Relaxed crystal structures

Sr2CaMoO6 (Pmmn), relaxed in r2SCAN:
{"group": "Pmmn", "origin": 2, "cell": {"a": 5.759, "b": 8.22, "c": 6.008}, "sites": [["Sr", "4e", 0.25, 0.0132, 0.2032], ["Ca", "2a", 0.25, 0.25, 0.7278], ["Mo", "2b", 0.25, 0.75, 0.7587], ["O", "4e", 0.25, 0.5188, 0.7787], ["O", "4f", 0.5058, 0.25, 0.4443], ["O", "4f", 0.5202, 0.25, 0.9977]]}

SrCa2MoO6 (P21/c), relaxed in r2SCAN:
{"group": "P2_1/n", "cell": {"a": 5.567, "b": 6.001, "c": 8.158, "beta": 90.93}, "sites": [["Mo", "2a", 0, 0, 0], ["Sr", "2d", 0, 0, 0.5], ["Ca", "4e", 0.9889, 0.5501, 0.2713], ["O", "4e", 0.1235, 0.9123, 0.2134], ["O", "4e", 0.7101, 0.8413, 0.0373], ["O", "4e", 0.1506, 0.7384, 0.9053]]}

Ca2PbMoO6 (Cmcm), relaxed in r2SCAN:
{"group": "Cmcm", "cell": {"a": 8.848, "b": 13.584, "c": 5.909}, "sites": [["Ca", "8g", 0.2122, 0.0886, 0.25], ["Pb", "4c", 0, 0.4173, 0.25], ["Mo", "4c", 0, 0.8101, 0.25], ["O", "8e", 0.338, 0, 0], ["O", "8f", 0, 0.1139, 0.5035], ["O", "8g", 0.163, 0.7372, 0.25]]}

SrCa2MoO6 (P-1), relaxed in r2SCAN:
{"group": "P-1", "cell": {"a": 6.616, "b": 6.649, "c": 6.602, "alpha": 91.77, "beta": 92.64, "gamma": 91.02}, "sites": [["Mo", "1a", 0, 0, 0], ["Mo", "1h", 0.5, 0.5, 0.5], ["Sr", "2i", 0.2454, 0.4313, 0.9339], ["Ca", "2i", 0.9343, 0.2447, 0.4349], ["Ca", "2i", 0.4327, 0.9377, 0.2497], ["O", "2i", 0.433, 0.5764, 0.227], ["O", "2i", 0.2197, 0.4356, 0.5468], ["O", "2i", 0.5589, 0.223, 0.4232], ["O", "2i", 0.2794, 0.0641, 0.9539], ["O", "2i", 0.9593, 0.2721, 0.0876], ["O", "2i", 0.078, 0.9449, 0.2791]]}

SrCa2MoO6 (R3), relaxed in r2SCAN:
{"group": "R3", "cell": {"a": 5.701, "c": 14.551}, "sites": [["Mo", "3a", 0, 0, 0], ["Ca", "3a", 0, 0, 0.2847], ["Ca", "3a", 0, 0, 0.5088], ["Sr", "3a", 0, 0, 0.7714], ["O", "9b", 0.0863, 0.3149, 0.0685], ["O", "9b", 0.9622, 0.7124, 0.9168]]}

Ca2ZnMoO6 (R3), relaxed in r2SCAN:
{"group": "R3", "cell": {"a": 5.482, "c": 14.53}, "sites": [["Mo", "3a", 0, 0, 0], ["Zn", "3a", 0, 0, 0.2606], ["Ca", "3a", 0, 0, 0.5067], ["Ca", "3a", 0, 0, 0.7822], ["O", "9b", 0.0522, 0.3127, 0.0619], ["O", "9b", 0.0201, 0.7305, 0.9062]]}

SrCa2MoO6 (R3), no spin, relaxed in r2SCAN:
{"group": "R3", "cell": {"a": 5.741, "c": 14.891}, "sites": [["Mo", "3a", 0, 0, 0], ["Ca", "3a", 0, 0, 0.2941], ["Sr", "3a", 0, 0, 0.5161], ["Ca", "3a", 0, 0, 0.7906], ["O", "9b", 0.0365, 0.3018, 0.0629], ["O", "9b", 1.0057, 0.7413, 0.913]]}

Sr2CaMoO6 (R3), relaxed in r2SCAN:
{"group": "R3", "cell": {"a": 5.786, "c": 15.177}, "sites": [["Mo", "3a", 0, 0, 0], ["Ca", "3a", 0, 0, 0.2951], ["Sr", "3a", 0, 0, 0.5152], ["Sr", "3a", 0, 0, 0.7813], ["O", "9b", 0.0675, 0.307, 0.065], ["O", "9b", 0.9941, 0.7334, 0.9175]]}

SrCa2MoO6 (R3), no spin, relaxed in r2SCAN:
{"group": "R3", "cell": {"a": 5.807, "c": 13.89}, "sites": [["Mo", "3a", 0, 0, 0], ["Sr", "3a", 0, 0, 0.2522], ["Ca", "3a", 0, 0, 0.5005], ["Ca", "3a", 0, 0, 0.7754], ["O", "9b", 0.05, 0.298, 0.0731], ["O", "9b", 0.9379, 0.7121, 0.9129]]}
